Relaxed surfaces of Ni3S8 (R-3)

Miller indices refer to the conventional cell with roughly a = 7.8 Å, c = 9.5 Å. A slab's termination, or an adsorbate's site, needn't be the most stable one. Unless it was free, the lattice is the bulk crystal's, which may come from another functional.

A (10-11) slab (6 Ni and 16 S atoms, net moment 2.9 μB), relaxed in r2SCAN with the first 11 atoms held:
22
Lattice="5.6194 0 0 0.0604 5.6203 0 0 0 23.6529" pbc="T T F"
S 2.164 5.122 5.713
S 5.069 3.461 5.801
Ni 0.067 5.549 6.494
S 3.395 0.52 6.878
S 0.577 2.203 6.893
S 3.516 3.328 8.599
S 0.73 4.945 8.57
Ni 0.108 2.736 9.168
Ni 2.947 5.546 9.168
S 2.319 2.143 9.737
S 5.104 0.526 9.766
S 5.19 3.321 11.403
S 2.39 4.945 11.391
Ni 0.198 5.51 11.972
S 0.731 2.097 12.546
S 3.553 0.46 12.569
S 0.823 4.906 14.282
Ni 0.21 2.648 14.699
Ni 3.067 5.569 14.715
S 3.741 3.434 15.17
S 5.159 0.541 15.382
S 2.275 2.009 15.495

A (10-11) slab with H added as an adsorbate (1 H, 12 Ni and 32 S atoms, net moment 5.7 μB), relaxed in r2SCAN with the first 22 atoms held:
45
Lattice="-5.559 5.6203 0 -5.6798 -5.6203 0 0 0 23.6529" pbc="T T F"
S -8.996 2 5.631
S -3.377 2 5.631
S -6.173 -5.085 5.753
S -6.113 0.535 5.753
S -7.591 -2.195 5.959
S -7.531 3.426 5.959
Ni -5.502 -2.975 6.428
Ni -8.268 -0.061 6.414
Ni -2.648 -0.061 6.414
Ni -5.442 2.645 6.428
S -10.507 -0.721 6.852
S -4.888 -0.721 6.852
S -4.963 -3.523 8.574
S -7.716 0.446 8.557
S -2.097 0.446 8.557
S -4.903 2.097 8.574
Ni -11.123 -0.111 9.161
Ni -5.503 -0.111 9.161
S -6.104 -2.32 9.749
S -6.044 3.3 9.749
S -8.91 -0.668 9.766
S -3.29 -0.668 9.766
S -6.198 -5.088 11.384
S -6.141 0.522 11.351
S -8.926 2.132 11.436
S -3.297 2.141 11.428
Ni -5.573 -2.892 11.969
Ni -8.33 -0.082 11.992
Ni -2.723 -0.072 11.969
Ni -5.514 2.733 11.988
S -4.936 -0.675 12.536
S -7.726 3.342 12.545
S -7.77 -2.305 12.566
S -10.559 -0.671 12.582
S -5.087 -3.395 14.228
S -5.033 2.109 14.236
S -7.786 0.498 14.268
S -2.224 0.496 14.254
Ni -5.588 -0.105 14.644
Ni -5.519 5.576 14.663
H -7.32 3.216 15.062
S -6.21 -2.15 15.34
S -3.517 -0.525 15.433
S -9.071 -0.441 15.498
S -6.042 3.38 15.515

A (10-11) slab with O2H added as an adsorbate (1 H, 12 Ni, 2 O and 32 S atoms, net moment 6.3 μB), relaxed in r2SCAN with the first 22 atoms held:
47
Lattice="-5.559 5.6203 0 -5.6798 -5.6203 0 0 0 23.6529" pbc="T T F"
S -8.996 2 5.631
S -3.377 2 5.631
S -6.173 -5.085 5.753
S -6.113 0.535 5.753
S -7.591 -2.195 5.959
S -7.531 3.426 5.959
Ni -5.502 -2.975 6.428
Ni -8.268 -0.061 6.414
Ni -2.648 -0.061 6.414
Ni -5.442 2.645 6.428
S -10.507 -0.721 6.852
S -4.888 -0.721 6.852
S -4.963 -3.523 8.574
S -7.716 0.446 8.557
S -2.097 0.446 8.557
S -4.903 2.097 8.574
Ni -11.123 -0.111 9.161
Ni -5.503 -0.111 9.161
S -6.104 -2.32 9.749
S -6.044 3.3 9.749
S -8.91 -0.668 9.766
S -3.29 -0.668 9.766
S -6.196 -5.089 11.343
S -6.141 0.531 11.387
S -8.918 2.147 11.421
S -3.301 2.135 11.423
Ni -5.578 -2.895 11.978
Ni -8.336 -0.084 11.965
Ni -2.714 -0.07 11.993
Ni -5.515 2.726 11.97
S -10.558 -0.674 12.529
S -7.776 -2.299 12.559
S -4.954 -0.651 12.613
S -7.717 3.318 12.568
S -5.088 -3.434 14.203
S -7.844 0.51 14.178
S -2.177 0.5 14.236
S -5.006 2.218 14.218
Ni -5.503 5.549 14.614
Ni -5.572 -0.042 14.75
S -6.152 -2.212 15.362
S -3.402 -0.582 15.375
S -9.088 -0.465 15.403
S -6.105 3.461 15.356
O -6.178 0.4 16.471
H -5.317 1.908 17.149
O -5.247 0.95 17.338

A (10-11) slab with O2H added as an adsorbate (1 H, 12 Ni, 2 O and 32 S atoms, net moment 5.7 μB), relaxed in r2SCAN with the first 22 atoms held:
47
Lattice="-5.559 5.6203 0 -5.6798 -5.6203 0 0 0 23.6529" pbc="T T F"
S -8.996 2 5.631
S -3.377 2 5.631
S -6.173 -5.085 5.753
S -6.113 0.535 5.753
S -7.591 -2.195 5.959
S -7.531 3.426 5.959
Ni -5.502 -2.975 6.428
Ni -8.268 -0.061 6.414
Ni -2.648 -0.061 6.414
Ni -5.442 2.645 6.428
S -10.507 -0.721 6.852
S -4.888 -0.721 6.852
S -4.963 -3.523 8.574
S -7.716 0.446 8.557
S -2.097 0.446 8.557
S -4.903 2.097 8.574
Ni -11.123 -0.111 9.161
Ni -5.503 -0.111 9.161
S -6.104 -2.32 9.749
S -6.044 3.3 9.749
S -8.91 -0.668 9.766
S -3.29 -0.668 9.766
S -6.193 -5.088 11.357
S -6.139 0.534 11.383
S -8.923 2.128 11.424
S -3.304 2.153 11.426
Ni -5.569 -2.898 11.984
Ni -8.336 -0.078 11.975
Ni -2.731 -0.07 11.984
Ni -5.518 2.732 11.972
S -10.555 -0.672 12.544
S -7.775 -2.286 12.562
S -4.943 -0.676 12.577
S -7.723 3.304 12.564
S -7.856 0.521 14.246
S -5.035 2.227 14.225
S -5.06 -3.426 14.271
S -2.096 0.538 14.254
Ni -11.167 -0.065 14.658
Ni -5.631 -0.069 14.654
S -6.201 -2.209 15.404
S -9.119 -0.523 15.42
S -6.109 3.488 15.366
S -3.39 -0.366 15.568
O -3.639 0.857 16.665
H -2.051 1.803 17.029
O -2.451 1.039 17.486
